Relaxed structures from a DFT study of Re at the coincidence interface of Cu(111) with β-Si3N4(0001)

They can include metastable forms and reference structures, such as a clean host or a free molecule. Learned potentials proposed many of the starting structures, and made any amorphous part.

A slab (Cu59N32ReSi24), relaxed in r2SCAN with the first 23 atoms held:
116
Lattice="7.5849 0 0 -3.7924 6.5687 0 0 0 37.65" pbc="T T F"
N 2.398 0.211 15.464
N 6.218 1.977 15.464
Si 0.215 2.674 15.516
N 0.006 4.386 15.549
N 2.779 4.402 15.464
Si -1.581 5.061 15.516
Si 1.384 5.423 15.516
Si 2.376 1.151 16.909
Si 5.415 1.488 16.909
N 1.024 2.183 16.947
N 3.798 2.197 16.91
Si 3.604 3.951 16.909
N -2.411 4.607 16.947
N 1.406 6.37 16.947
Cu 0.073 2.856 18.585
Cu -1.353 5.094 18.585
Cu 1.298 5.21 18.585
Cu 3.698 0.677 18.944
Cu 5.165 2.87 18.944
Cu 2.532 3.043 18.944
Cu 1.276 0.68 18.962
Cu 6.373 0.77 18.962
Cu 3.747 5.14 18.962
N 0.006 4.386 6.497
N 2.367 0.26 6.713
N 6.192 1.925 6.712
N 2.837 4.405 6.712
Si -0.025 2.71 6.967
Si 1.474 5.198 6.967
Si -1.43 5.251 6.967
Si 2.404 1.184 8.116
Si 5.373 1.495 8.116
Si 3.619 3.911 8.116
N 3.799 2.197 8.157
N 1.031 2.269 8.218
N -2.34 4.557 8.218
N 1.327 6.332 8.218
N 2.35 0.248 9.641
N 6.21 1.916 9.641
N 0.006 4.386 9.644
N 2.835 4.425 9.641
Si 0.184 2.659 9.695
Si -1.579 5.095 9.695
Si 1.413 5.404 9.695
Si 2.412 1.17 11.101
Si 5.38 1.509 11.101
N 1.013 2.193 11.132
N 3.799 2.197 11.111
Si 3.603 3.91 11.101
N -2.397 4.611 11.132
N 1.402 6.355 11.132
N 2.387 0.226 12.563
N 6.211 1.96 12.563
Si 0.203 2.672 12.588
N 0.006 4.386 12.589
N 2.797 4.404 12.563
Si -1.577 5.072 12.588
Si 1.392 5.414 12.588
Si 2.409 1.169 14.017
Si 5.383 1.508 14.017
N 1.01 2.185 14.038
N 3.798 2.196 14.043
Si 3.603 3.913 14.017
N -2.403 4.617 14.038
N 1.41 6.357 14.038
Cu 0.002 4.387 20.649
Cu 5.046 0 20.929
Cu -1.22 2.213 20.939
Cu 1.261 2.211 20.925
Cu -2.521 4.384 20.926
Cu 2.489 4.416 20.941
Cu -1.27 6.526 20.94
Cu 0.002 0.009 20.984
Cu 3.795 2.199 20.957
Cu -1.258 3.673 22.947
Cu -0.007 1.481 23.009
Cu 2.515 1.463 22.982
Cu 5.061 1.476 22.993
Cu 1.236 3.673 22.956
Cu 3.775 3.673 22.991
Cu -2.536 5.845 23.011
Cu -0.008 5.833 22.964
Cu 2.512 5.854 23.008
Cu 3.781 0.741 25.033
Cu -0.019 2.947 25.049
Cu 2.502 2.936 25.034
Cu 5.043 2.947 25.035
Cu -1.278 5.117 25.05
Cu 1.24 0.747 25.057
Cu 6.307 0.744 25.072
Cu 1.241 5.125 25.053
Cu 3.777 5.132 25.073
Cu 2.504 0.016 27.098
Cu 5.034 0.014 27.12
Cu 1.235 2.209 27.106
Cu 3.776 2.21 27.089
Cu 6.301 2.212 27.104
Cu -0.02 4.398 27.133
Cu 2.5 4.402 27.109
Cu 5.036 4.399 27.115
Cu 7.56 0.018 27.155
Cu -0.04 1.521 29.208
Re 2.499 1.476 29.233
Cu 5.064 1.468 29.153
Cu -1.282 3.674 29.187
Cu 1.215 3.686 29.209
Cu 3.764 3.702 29.154
Cu -2.53 5.826 29.209
Cu -0.028 5.827 29.204
Cu 2.474 5.843 29.19
Cu 4.978 2.91 31.13
Cu 1.207 0.724 31.232
Cu 3.779 0.749 31.229
Cu 6.288 0.727 31.167
Cu 2.509 2.939 31.234
Cu 3.733 5.133 31.166

A slab (Cu59N32ReSi24), relaxed in r2SCAN with the first 23 atoms held:
116
Lattice="7.5849 0 0 -3.7924 6.5687 0 0 0 37.65" pbc="T T F"
N 2.398 0.211 15.464
N 6.218 1.977 15.464
Si 0.215 2.674 15.516
N 0.006 4.386 15.549
N 2.779 4.402 15.464
Si -1.581 5.061 15.516
Si 1.384 5.423 15.516
Si 2.376 1.151 16.909
Si 5.415 1.488 16.909
N 1.024 2.183 16.947
N 3.798 2.197 16.91
Si 3.604 3.951 16.909
N -2.411 4.607 16.947
N 1.406 6.37 16.947
Cu 0.073 2.856 18.585
Cu -1.353 5.094 18.585
Cu 1.298 5.21 18.585
Cu 3.698 0.677 18.944
Cu 5.165 2.87 18.944
Cu 2.532 3.043 18.944
Cu 1.276 0.68 18.962
Cu 6.373 0.77 18.962
Cu 3.747 5.14 18.962
N 0.006 4.386 6.497
N 2.367 0.26 6.712
N 6.191 1.925 6.712
N 2.837 4.405 6.713
Si -0.025 2.71 6.967
Si 1.473 5.197 6.967
Si -1.43 5.251 6.967
Si 2.403 1.184 8.116
Si 5.373 1.495 8.116
Si 3.619 3.911 8.116
N 3.798 2.197 8.157
N 1.031 2.269 8.218
N -2.34 4.557 8.218
N 1.327 6.332 8.218
N 2.35 0.248 9.641
N 6.21 1.916 9.641
N 0.006 4.386 9.645
N 2.835 4.425 9.641
Si 0.184 2.659 9.695
Si -1.579 5.095 9.695
Si 1.413 5.404 9.695
Si 2.412 1.17 11.101
Si 5.38 1.509 11.101
N 1.013 2.193 11.132
N 3.798 2.197 11.111
Si 3.603 3.911 11.101
N -2.397 4.611 11.132
N 1.402 6.355 11.132
N 2.387 0.226 12.563
N 6.211 1.96 12.563
Si 0.203 2.672 12.588
N 0.006 4.386 12.589
N 2.797 4.404 12.563
Si -1.577 5.072 12.588
Si 1.392 5.414 12.588
Si 2.409 1.169 14.017
Si 5.383 1.508 14.017
N 1.01 2.185 14.037
N 3.798 2.196 14.043
Si 3.603 3.913 14.017
N -2.403 4.617 14.038
N 1.41 6.357 14.038
Cu -0.003 4.385 20.654
Cu -1.224 2.211 20.945
Cu 1.254 2.21 20.922
Cu -2.522 4.381 20.93
Cu 2.487 4.412 20.939
Cu -1.273 6.524 20.936
Cu 1.25 6.565 20.928
Cu -0.001 0.006 20.981
Cu 3.791 2.194 20.957
Cu -0.012 1.473 23.008
Cu 2.506 1.456 22.977
Cu 5.051 1.469 22.993
Cu -1.265 3.667 22.961
Cu 1.229 3.667 22.956
Cu 3.769 3.665 22.991
Cu -2.541 5.843 23.008
Cu -0.016 5.83 22.96
Cu 2.508 5.847 23.001
Cu 3.768 0.737 25.035
Cu 2.496 2.925 25.035
Cu 5.033 2.935 25.041
Cu 1.234 5.118 25.045
Cu 1.23 0.738 25.066
Cu 6.297 0.735 25.062
Cu -0.023 2.934 25.051
Cu -1.286 5.115 25.05
Cu 3.771 5.121 25.06
Cu 2.494 0.01 27.1
Cu 5.024 0.009 27.114
Cu 1.23 2.199 27.108
Cu 3.764 2.2 27.095
Cu 6.295 2.211 27.102
Cu -0.035 4.387 27.118
Cu 2.496 4.392 27.104
Cu 5.036 4.389 27.112
Cu 7.541 0.003 27.156
Cu 2.484 1.461 29.135
Cu 5.043 1.485 29.144
Cu 3.778 3.666 29.142
Cu -0.035 1.51 29.191
Cu -1.283 3.669 29.199
Cu 1.202 3.656 29.178
Cu -2.527 5.832 29.187
Cu -0.053 5.827 29.177
Re 2.462 5.83 29.321
Cu 1.255 0.753 31.142
Cu 3.771 0.779 31.129
Cu 2.533 2.918 31.127
Cu 4.991 2.91 31.15
Cu 6.298 0.764 31.259
Cu 3.793 5.112 31.253

A slab (Cu59N32ReSi24, net moment 1.8 μB), relaxed in r2SCAN with the first 23 atoms held:
116
Lattice="7.5849 0 0 -3.7924 6.5687 0 0 0 37.65" pbc="T T F"
N 2.398 0.211 15.464
N 6.218 1.977 15.464
Si 0.215 2.674 15.516
N 0.006 4.386 15.549
N 2.779 4.402 15.464
Si -1.581 5.061 15.516
Si 1.384 5.423 15.516
Si 2.376 1.151 16.909
Si 5.415 1.488 16.909
N 1.024 2.183 16.947
N 3.798 2.197 16.91
Si 3.604 3.951 16.909
N -2.411 4.607 16.947
N 1.406 6.37 16.947
Cu 0.073 2.856 18.585
Cu -1.353 5.094 18.585
Cu 1.298 5.21 18.585
Cu 3.698 0.677 18.944
Cu 5.165 2.87 18.944
Cu 2.532 3.043 18.944
Cu 1.276 0.68 18.962
Cu 6.373 0.77 18.962
Cu 3.747 5.14 18.962
N 0.006 4.386 6.497
N 2.367 0.26 6.713
N 6.191 1.925 6.712
N 2.837 4.405 6.712
Si -0.025 2.71 6.966
Si 1.474 5.197 6.966
Si -1.43 5.251 6.966
Si 2.404 1.184 8.116
Si 5.373 1.495 8.116
Si 3.619 3.911 8.116
N 3.799 2.197 8.157
N 1.031 2.269 8.218
N -2.34 4.557 8.218
N 1.327 6.332 8.218
N 2.35 0.248 9.641
N 6.21 1.916 9.641
N 0.006 4.386 9.644
N 2.835 4.426 9.64
Si 0.184 2.659 9.695
Si -1.579 5.095 9.695
Si 1.413 5.404 9.695
Si 2.412 1.17 11.101
Si 5.381 1.509 11.101
N 1.014 2.193 11.131
N 3.799 2.197 11.111
Si 3.603 3.911 11.101
N -2.397 4.61 11.131
N 1.402 6.355 11.131
N 2.387 0.226 12.563
N 6.211 1.96 12.563
Si 0.203 2.672 12.588
N 0.006 4.386 12.589
N 2.797 4.404 12.563
Si -1.577 5.072 12.588
Si 1.392 5.414 12.588
Si 2.41 1.169 14.017
Si 5.383 1.507 14.017
N 1.011 2.185 14.038
N 3.799 2.196 14.043
Si 3.603 3.913 14.017
N -2.403 4.617 14.038
N 1.41 6.357 14.038
Cu 0.007 4.386 20.654
Cu -1.212 2.215 20.941
Cu 1.27 2.207 20.926
Cu -2.508 4.38 20.925
Cu 2.5 4.415 20.94
Cu -1.263 6.526 20.938
Cu 1.261 6.565 20.927
Cu 0.005 0.009 20.981
Cu 3.798 2.196 20.957
Cu 0.007 1.473 23.007
Cu 2.527 1.455 22.988
Cu 5.07 1.468 22.989
Cu -1.245 3.667 22.96
Cu 1.251 3.665 22.953
Cu 3.789 3.666 22.989
Cu -2.522 5.84 22.999
Cu 0.003 5.827 22.959
Cu 2.525 5.848 23.006
Cu 3.796 0.732 25.038
Cu 0.005 2.931 25.047
Cu 2.524 2.925 25.034
Cu 5.059 2.934 25.038
Cu -1.261 5.112 25.045
Cu 1.262 5.116 25.045
Cu 1.261 0.739 25.062
Cu 6.323 0.734 25.064
Cu 3.795 5.118 25.062
Cu 0.006 0.003 27.128
Cu 2.53 -0.001 27.101
Cu 5.055 0.011 27.111
Cu -1.267 2.198 27.098
Cu 1.269 2.202 27.125
Cu 3.798 2.193 27.095
Cu -2.519 4.389 27.111
Cu 0.002 4.386 27.116
Cu 2.524 4.382 27.116
Cu 2.54 1.425 29.15
Cu -0.022 1.476 29.172
Cu 5.068 1.463 29.151
Cu -1.249 3.668 29.202
Cu 3.833 3.668 29.15
Cu -2.498 5.83 29.204
Cu -0.004 5.829 29.204
Cu 2.512 5.861 29.174
Re 1.269 3.656 29.303
Cu 1.242 0.775 31.138
Cu 3.75 5.119 31.138
Cu 3.83 0.746 31.157
Cu 6.322 0.737 31.161
Cu 2.648 2.86 31.216
Cu 5.07 2.894 31.156

A slab (Cu60N32ReSi24, net moment 3 μB), relaxed in r2SCAN with the first 23 atoms held:
117
Lattice="7.5849 0 0 -3.7924 6.5687 0 0 0 37.65" pbc="T T F"
N 2.398 0.211 15.464
N 6.218 1.977 15.464
Si 0.215 2.674 15.516
N 0.006 4.386 15.549
N 2.779 4.402 15.464
Si -1.581 5.061 15.516
Si 1.384 5.423 15.516
Si 2.376 1.151 16.909
Si 5.415 1.488 16.909
N 1.024 2.183 16.947
N 3.798 2.197 16.91
Si 3.604 3.951 16.909
N -2.411 4.607 16.947
N 1.406 6.37 16.947
Cu 0.073 2.856 18.585
Cu -1.353 5.094 18.585
Cu 1.298 5.21 18.585
Cu 3.698 0.677 18.944
Cu 5.165 2.87 18.944
Cu 2.532 3.043 18.944
Cu 1.276 0.68 18.962
Cu 6.373 0.77 18.962
Cu 3.747 5.14 18.962
Re 3.653 6.285 6.185
N -0.096 4.476 6.48
Si -1.778 5.167 6.687
Si 1.384 5.483 6.709
N 1.909 0.296 6.777
N 6.494 1.688 6.788
N 2.81 4.54 6.831
Si 0.022 2.881 7.051
N 3.813 2.161 8.032
Si 2.356 1.213 8.133
Si 5.4 1.456 8.136
Si 3.616 3.872 8.179
N -2.338 4.481 8.223
N 1.246 6.346 8.239
N 1.109 2.436 8.27
N 2.31 0.26 9.618
N 6.232 1.915 9.635
Si 0.193 2.702 9.733
N -0.016 4.404 9.684
N 2.82 4.418 9.653
Si -1.595 5.093 9.659
Si 1.389 5.406 9.669
Si 2.409 1.17 11.097
Si 5.385 1.501 11.099
N 3.802 2.197 11.073
Si 3.604 3.919 11.11
N -2.403 4.625 11.123
N 1.408 6.351 11.125
N 1.017 2.198 11.15
N 2.393 0.228 12.557
N 6.208 1.963 12.561
Si 0.201 2.676 12.601
N 0.004 4.388 12.595
N 2.795 4.4 12.568
Si -1.578 5.074 12.58
Si 1.391 5.415 12.585
Si 2.411 1.168 14.017
Si 5.382 1.507 14.018
N 1.01 2.181 14.041
N 3.799 2.197 14.035
Si 3.604 3.915 14.02
N -2.403 4.62 14.034
N 1.411 6.357 14.036
Cu 0.006 4.387 20.654
Cu -1.213 2.215 20.94
Cu 1.268 2.21 20.926
Cu -2.51 4.383 20.926
Cu 2.496 4.415 20.94
Cu -1.265 6.528 20.94
Cu 1.259 6.567 20.927
Cu 0.005 0.008 20.981
Cu 3.798 2.197 20.958
Cu 0.004 1.477 23.006
Cu 2.525 1.46 22.987
Cu 5.069 1.471 22.988
Cu -1.248 3.67 22.959
Cu 1.247 3.669 22.956
Cu 3.786 3.669 22.988
Cu -2.525 5.843 23.007
Cu 0.001 5.831 22.959
Cu 2.522 5.85 23.005
Cu 3.795 0.737 25.037
Cu 0.001 2.937 25.049
Cu 2.519 2.93 25.035
Cu 5.057 2.938 25.036
Cu 1.256 5.12 25.049
Cu 1.258 0.742 25.061
Cu 6.322 0.737 25.062
Cu -1.262 5.116 25.051
Cu 3.793 5.125 25.061
Cu -0.006 0.013 27.141
Cu 2.523 0.012 27.102
Cu 5.051 0.011 27.11
Cu -1.268 2.205 27.1
Cu 1.257 2.206 27.111
Cu 3.786 2.203 27.096
Cu -2.531 4.395 27.112
Cu -0.006 4.392 27.124
Cu 2.521 4.394 27.1
Cu 2.502 1.465 29.137
Cu 5.065 1.466 29.137
Cu 3.781 3.685 29.137
Cu -0.011 1.512 29.185
Cu -1.258 3.674 29.185
Cu 1.239 3.676 29.188
Cu -2.507 5.839 29.184
Cu -0.011 5.836 29.186
Cu 2.487 5.835 29.187
Cu 1.252 0.745 31.133
Cu 6.313 0.742 31.135
Cu 3.784 0.787 31.123
Cu 2.558 2.912 31.123
Cu 5.01 2.912 31.122
Cu 3.786 5.127 31.135

A slab (Cu59N32ReSi24, net moment 3.1 μB), relaxed in r2SCAN with the first 23 atoms held:
116
Lattice="7.5849 0 0 -3.7924 6.5687 0 0 0 37.65" pbc="T T F"
N 2.398 0.211 15.464
N 6.218 1.977 15.464
Si 0.215 2.674 15.516
N 0.006 4.386 15.549
N 2.779 4.402 15.464
Si -1.581 5.061 15.516
Si 1.384 5.423 15.516
Si 2.376 1.151 16.909
Si 5.415 1.488 16.909
N 1.024 2.183 16.947
N 3.798 2.197 16.91
Si 3.604 3.951 16.909
N -2.411 4.607 16.947
N 1.406 6.37 16.947
Cu 0.073 2.856 18.585
Cu -1.353 5.094 18.585
Cu 1.298 5.21 18.585
Cu 3.698 0.677 18.944
Cu 5.165 2.87 18.944
Cu 2.532 3.043 18.944
Cu 1.276 0.68 18.962
Cu 6.373 0.77 18.962
Cu 3.747 5.14 18.962
N 0.006 4.386 6.497
N 2.368 0.26 6.713
N 6.191 1.925 6.713
N 2.837 4.404 6.713
Si -0.025 2.709 6.967
Si 1.474 5.197 6.967
Si -1.43 5.251 6.967
Si 2.404 1.184 8.117
Si 5.373 1.495 8.117
Si 3.619 3.911 8.117
N 3.799 2.197 8.159
N 1.031 2.269 8.219
N -2.34 4.557 8.219
N 1.327 6.332 8.218
N 2.35 0.248 9.641
N 6.211 1.916 9.641
N 0.006 4.386 9.645
N 2.835 4.426 9.641
Si 0.185 2.659 9.695
Si -1.579 5.095 9.695
Si 1.413 5.404 9.695
Si 2.412 1.17 11.101
Si 5.381 1.509 11.101
N 1.014 2.193 11.132
N 3.799 2.197 11.112
Si 3.603 3.911 11.101
N -2.397 4.61 11.132
N 1.402 6.355 11.132
N 2.387 0.226 12.564
N 6.211 1.96 12.564
Si 0.203 2.672 12.588
N 0.006 4.386 12.589
N 2.797 4.405 12.564
Si -1.577 5.072 12.588
Si 1.392 5.414 12.588
Si 2.41 1.169 14.017
Si 5.383 1.508 14.017
N 1.011 2.185 14.038
N 3.798 2.197 14.043
Si 3.603 3.913 14.017
N -2.403 4.617 14.038
N 1.41 6.357 14.038
Cu 0.005 4.39 20.652
Cu 5.053 0.001 20.928
Cu -1.214 2.217 20.94
Cu 1.267 2.211 20.926
Cu -2.509 4.386 20.926
Cu 2.496 4.418 20.939
Cu -1.265 6.53 20.94
Cu 0.005 0.01 20.982
Cu 3.797 2.2 20.959
Cu 0.004 1.48 23.007
Cu 2.524 1.461 22.986
Cu 5.069 1.475 22.989
Cu -1.248 3.674 22.96
Cu 1.245 3.673 22.953
Cu 3.787 3.674 22.985
Cu -2.524 5.846 23.009
Cu 0 5.835 22.961
Cu 2.523 5.853 23.006
Cu 3.793 0.742 25.039
Cu -0.001 2.945 25.05
Cu 2.518 2.936 25.021
Cu 5.056 2.944 25.037
Cu 1.258 0.747 25.064
Cu 6.321 0.742 25.062
Cu -1.262 5.122 25.057
Cu 1.253 5.125 25.05
Cu 3.793 5.128 25.063
Cu -0.004 0.017 27.136
Cu 2.524 0.019 27.113
Cu 5.047 0.016 27.109
Cu -1.269 2.216 27.097
Cu 1.258 2.216 27.1
Cu 3.78 2.213 27.088
Cu -2.53 4.4 27.122
Cu -0.012 4.402 27.146
Cu 2.519 4.399 27.092
Cu 2.503 1.481 29.142
Cu 5.052 1.481 29.129
Cu 3.776 3.69 29.143
Cu -0.001 1.52 29.173
Cu -1.262 3.677 29.222
Cu 1.24 3.683 29.177
Cu -2.5 5.843 29.193
Cu -0.01 5.85 29.222
Cu 2.492 5.834 29.18
Cu 2.526 2.944 31.137
Cu 1.271 0.761 31.166
Cu 3.752 0.818 31.165
Re 6.312 0.757 31.238
Cu 4.978 2.942 31.164
Cu 3.794 5.122 31.169

A slab (Cu59N32ReSi24, net moment 3 μB), relaxed in r2SCAN with the first 23 atoms held:
116
Lattice="7.5849 0 0 -3.7924 6.5687 0 0 0 37.65" pbc="T T F"
N 2.398 0.211 15.464
N 6.218 1.977 15.464
Si 0.215 2.674 15.516
N 0.006 4.386 15.549
N 2.779 4.402 15.464
Si -1.581 5.061 15.516
Si 1.384 5.423 15.516
Si 2.376 1.151 16.909
Si 5.415 1.488 16.909
N 1.024 2.183 16.947
N 3.798 2.197 16.91
Si 3.604 3.951 16.909
N -2.411 4.607 16.947
N 1.406 6.37 16.947
Cu 0.073 2.856 18.585
Cu -1.353 5.094 18.585
Cu 1.298 5.21 18.585
Cu 3.698 0.677 18.944
Cu 5.165 2.87 18.944
Cu 2.532 3.043 18.944
Cu 1.276 0.68 18.962
Cu 6.373 0.77 18.962
Cu 3.747 5.14 18.962
Re 7.411 0.278 6.185
N 0.134 4.429 6.48
Si 0.266 2.644 6.709
Si 1.574 5.54 6.687
N 2.01 0.116 6.787
N 6.322 1.88 6.831
N 3.096 4.783 6.776
Si -1.306 5.125 7.05
N 3.76 2.201 8.032
Si 2.356 1.179 8.136
Si 3.667 3.937 8.133
Si 5.34 1.517 8.179
N 1.083 2.332 8.239
N 1.259 6.368 8.223
N -2.235 4.406 8.27
N 2.337 0.229 9.635
N 2.865 4.453 9.618
N 6.211 1.933 9.653
Si 0.197 2.678 9.669
N 0.032 4.396 9.683
Si -1.546 5.066 9.733
Si 1.418 5.418 9.659
Si 2.402 1.17 11.099
Si 5.387 1.504 11.11
N 1.006 2.189 11.125
N 3.797 2.193 11.072
Si 3.604 3.913 11.097
N 1.417 6.353 11.123
N -2.394 4.604 11.15
N 2.391 0.226 12.561
N 6.208 1.964 12.568
Si 0.204 2.672 12.584
N 0.008 4.387 12.595
N 2.796 4.398 12.557
Si -1.573 5.072 12.601
Si 1.394 5.414 12.58
Si 2.409 1.17 14.018
Si 5.383 1.506 14.02
N 1.01 2.183 14.035
N 3.799 2.196 14.035
Si 3.601 3.912 14.017
N -2.406 4.619 14.041
N 1.413 6.355 14.034
Cu 0.005 4.387 20.653
Cu -1.215 2.214 20.941
Cu 1.266 2.209 20.927
Cu -2.512 4.382 20.926
Cu 2.494 4.416 20.941
Cu -1.266 6.527 20.939
Cu 1.258 6.567 20.927
Cu 0.004 0.008 20.982
Cu 3.796 2.197 20.957
Cu 0.001 1.477 23.009
Cu 2.521 1.46 22.989
Cu 5.066 1.471 22.987
Cu -1.251 3.669 22.958
Cu 1.244 3.67 22.955
Cu 3.782 3.669 22.989
Cu -2.528 5.844 23.005
Cu -0.001 5.83 22.957
Cu 2.518 5.851 23.006
Cu 3.794 0.736 25.035
Cu 2.513 2.932 25.038
Cu 5.054 2.936 25.034
Cu -1.266 5.116 25.04
Cu 1.251 0.743 25.065
Cu 6.318 0.738 25.065
Cu -0.001 2.936 25.052
Cu 1.255 5.119 25.051
Cu 3.787 5.127 25.064
Cu 2.518 0.011 27.087
Cu 5.052 0.007 27.113
Cu -1.268 2.204 27.103
Cu 1.245 2.207 27.127
Cu 3.78 2.204 27.086
Cu -2.535 4.396 27.096
Cu -0.011 4.393 27.112
Cu 2.512 4.4 27.116
Cu 7.564 0.02 27.155
Cu 2.502 1.466 29.118
Cu 5.083 1.454 29.128
Cu 3.779 3.681 29.117
Cu -1.255 3.669 29.158
Cu 1.233 3.678 29.205
Cu -2.521 5.846 29.151
Cu -0.006 5.832 29.16
Cu -0.037 1.495 29.258
Cu 2.487 5.864 29.263
Cu 1.351 0.681 31.106
Cu 3.807 0.77 31.07
Cu 2.588 2.893 31.112
Cu 5.033 2.9 31.069
Cu 3.894 5.07 31.107

A slab (Cu60N32ReSi24, net moment 1 μB), relaxed in r2SCAN with the first 23 atoms held:
117
Lattice="7.5849 0 0 -3.7924 6.5687 0 0 0 37.65" pbc="T T F"
N 2.398 0.211 15.464
N 6.218 1.977 15.464
Si 0.215 2.674 15.516
N 0.006 4.386 15.549
N 2.779 4.402 15.464
Si -1.581 5.061 15.516
Si 1.384 5.423 15.516
Si 2.376 1.151 16.909
Si 5.415 1.488 16.909
N 1.024 2.183 16.947
N 3.798 2.197 16.91
Si 3.604 3.951 16.909
N -2.411 4.607 16.947
N 1.406 6.37 16.947
Cu 0.073 2.856 18.585
Cu -1.353 5.094 18.585
Cu 1.298 5.21 18.585
Cu 3.698 0.677 18.944
Cu 5.165 2.87 18.944
Cu 2.532 3.043 18.944
Cu 1.276 0.68 18.962
Cu 6.373 0.77 18.962
Cu 3.747 5.14 18.962
Re -1.001 3.224 5.66
N -0.146 4.917 6.305
Si 0.534 1.709 6.744
N 6.337 1.661 6.73
N 2.74 4.419 6.742
Si -1.812 5.283 6.678
N 1.759 0.441 6.761
Si 1.36 5.206 6.977
N 3.826 2.195 8.062
Si 3.576 3.939 8.118
Si 2.433 1.201 8.237
Si 5.371 1.463 8.17
N -2.427 4.662 8.206
N 1.068 2.241 8.293
N 1.298 6.339 8.26
N 6.2 1.94 9.629
N -0.012 4.388 9.627
Si -1.594 5.083 9.65
N 2.422 0.229 9.665
Si 0.183 2.68 9.668
N 2.797 4.393 9.654
Si 1.388 5.392 9.713
Si 2.408 1.174 11.119
Si 5.38 1.51 11.106
N 0.998 2.182 11.122
N 3.797 2.199 11.094
Si 3.601 3.916 11.103
N -2.403 4.622 11.113
N 1.415 6.357 11.139
N 2.388 0.226 12.568
N 6.206 1.968 12.562
Si 0.203 2.672 12.583
N 0.007 4.387 12.578
N 2.797 4.401 12.567
Si -1.579 5.071 12.576
Si 1.394 5.414 12.594
Si 2.407 1.169 14.022
Si 5.382 1.509 14.02
N 1.008 2.185 14.034
N 3.797 2.196 14.038
Si 3.605 3.914 14.02
N -2.4 4.617 14.031
N 1.411 6.358 14.038
Cu 0.005 4.387 20.654
Cu -1.215 2.215 20.94
Cu 1.266 2.21 20.926
Cu -2.512 4.383 20.927
Cu 2.494 4.416 20.94
Cu -1.267 6.528 20.94
Cu 1.258 6.567 20.927
Cu 0.004 0.008 20.981
Cu 3.797 2.197 20.958
Cu 0.002 1.477 23.006
Cu 2.522 1.46 22.987
Cu 5.067 1.471 22.989
Cu -1.251 3.67 22.96
Cu 1.244 3.669 22.956
Cu 3.783 3.669 22.988
Cu -2.527 5.843 23.007
Cu -0.002 5.832 22.959
Cu 2.52 5.85 23.005
Cu 3.791 0.737 25.037
Cu -0.003 2.937 25.05
Cu 2.516 2.931 25.035
Cu 5.053 2.938 25.037
Cu 1.253 5.12 25.049
Cu 1.254 0.742 25.062
Cu 6.319 0.737 25.062
Cu -1.266 5.116 25.051
Cu 3.79 5.125 25.061
Cu 2.519 0.012 27.103
Cu 5.047 0.011 27.11
Cu 7.574 0.013 27.141
Cu -1.272 2.205 27.1
Cu 1.253 2.206 27.111
Cu 3.782 2.203 27.096
Cu -2.535 4.395 27.112
Cu -0.01 4.392 27.124
Cu 2.517 4.394 27.1
Cu 2.497 1.465 29.137
Cu 5.06 1.466 29.137
Cu 3.777 3.685 29.137
Cu -0.016 1.512 29.185
Cu -1.263 3.674 29.186
Cu 1.234 3.676 29.188
Cu -2.512 5.839 29.184
Cu -0.015 5.836 29.186
Cu 2.482 5.835 29.187
Cu 1.248 0.745 31.134
Cu 6.308 0.742 31.136
Cu 3.779 0.787 31.123
Cu 2.553 2.912 31.124
Cu 5.005 2.912 31.123
Cu 3.781 5.127 31.135
